Relaxed surfaces of In2SiTe (I-42d)

Miller indices refer to the conventional cell with roughly a = 6.3 Å, c = 12.6 Å. A slab's termination, or an adsorbate's site, needn't be the most stable one. Unless it was free, the lattice is the bulk crystal's, which may come from another functional.

A (110) slab (12 In, 6 Si and 6 Te atoms), relaxed in r2SCAN+rVV10:
24
Lattice="7.7399 0 0 -2.5913 7.2932 0 0 0 25.9348" pbc="T T F"
Si 2.795 3.651 6.902
Te 5.085 7.233 7.317
In 0.581 2.665 7.777
In 2.518 5.96 8.027
In 3.69 2.611 9.148
Te 6.367 3.704 9.616
Si 3.753 0.078 9.676
In -1.308 6.629 9.803
Te 2.514 3.72 11.728
In 2.576 6.671 11.733
Si 7.651 0.057 11.858
In -0.17 2.618 12.091
In -1.466 6.265 13.844
Si 6.355 3.704 14.077
Te 3.809 0.073 14.206
In 3.871 3.024 14.202
In -0.012 2.982 16.132
Te 7.662 0.058 16.319
Si 2.457 3.725 16.259
In 2.394 6.258 16.787
In 3.814 2.314 17.908
In -0.715 6.312 18.158
Te 6.381 3.586 18.618
Si 4.091 0.004 19.033

A (102) slab (20 In, 10 Si and 10 Te atoms), relaxed in r2SCAN+rVV10:
40
Lattice="6.3127 0 0 0 17.8696 0 0 0 23.7107" pbc="T T F"
Si 3.316 11.285 6.91
Si 3.494 6.76 6.984
Te 3.177 2.242 7.301
Te 3.114 15.608 7.264
In 2.28 9.021 7.617
In 2 4.854 7.804
In 1.767 13.035 7.968
In 1.679 17.849 8.093
In 4.56 11.369 9.209
In 4.263 6.797 9.504
Te 6.238 8.96 9.485
Si 6.153 13.365 9.613
In 4.86 15.582 9.576
Te 6.174 4.482 9.676
Si 6.085 17.843 9.755
In 4.585 2.057 9.858
In 1.422 0.19 11.762
Si 3.044 6.735 11.79
Te 3.045 11.183 11.822
Si 3.044 2.208 11.92
In 1.809 4.471 11.855
In 1.422 8.753 11.949
In 1.121 13.406 11.855
Te 3.045 15.629 11.889
In 4.585 6.885 13.852
Te 6.174 4.46 14.034
Si 6.085 8.969 13.955
In 4.86 11.23 14.135
Si 6.153 13.447 14.098
In 4.263 2.145 14.207
Te 6.238 17.852 14.226
In 4.56 15.443 14.501
In 1.679 8.963 15.618
In 1.767 13.776 15.743
In 2 4.089 15.907
In 2.28 17.791 16.093
Te 3.177 6.7 16.41
Te 3.114 11.203 16.446
Si 3.494 2.182 16.727
Si 3.316 15.526 16.801

A (211) slab (16 In, 8 Si and 8 Te atoms), relaxed in r2SCAN+rVV10 with the first 13 atoms held:
32
Lattice="7.7399 0 0 0.017 11.8154 0 0 0 24.7479" pbc="T T F"
In 0.138 7.35 10.404
Te 1.296 2.533 10.614
In 6.331 3.46 11.227
Te 0.017 10.129 11.303
In 5.053 11.22 11.513
Si 6.461 5.91 11.992
In 4.008 6.671 12.067
Si 5.166 1.69 12.681
In 2.713 2.287 13.159
Te 3.887 9.286 13.369
In 1.183 10.212 13.983
Te 2.591 5.066 14.058
In 7.627 6.157 14.268
Si 7.549 10.907 6.998
Te 6.774 8.443 7.786
In 5.576 0.436 8.052
Te 5.468 3.327 8.374
In 4.141 8.664 8.798
In 1.181 11.652 9.135
Si 3.688 11.105 9.296
In 3.067 4.355 9.354
Si 2.642 6.828 9.823
Si 1.33 0.87 14.851
In 6.592 1.637 14.87
Si 7.621 8.481 15.434
In 5.105 8.933 16.146
Te 6.742 4.207 16.187
In 3.096 1.921 16.534
In 3.974 4.824 16.715
Te 5.233 0.014 16.907
In 1.819 7.84 16.94
Si 4.023 7.226 17.963

A (101) slab (12 In, 6 Si and 6 Te atoms), relaxed in r2SCAN+rVV10 with the first 11 atoms held:
24
Lattice="6.3127 0 0 -3.1563 7.0671 0 0 0 30.3027" pbc="T T F"
Si 3.156 0.009 11.406
In -1.578 5.095 11.837
Te 0 2.838 12.818
In 4.427 0.719 13.524
Te 3.156 5.667 14.23
In 1.578 3.41 15.212
Si 3.156 1.428 15.642
In -1.27 6.376 16.348
Si 0 4.257 17.054
In 4.734 2.275 17.485
Te 0 0.019 18.466
Te 0.141 5.692 7.112
Te 0.101 1.375 8.427
In -1.301 3.842 8.476
In 1.562 6.348 9.445
Si 3.048 4.287 10.054
In 1.848 2.067 10.584
In 1.276 4.983 19.145
Te 3.18 2.831 19.99
In 1.468 0.604 20.905
Si -0.107 5.616 21.271
In -0.896 3.216 21.831
In 1.683 6.899 22.5
Si 0.354 1.41 23.192
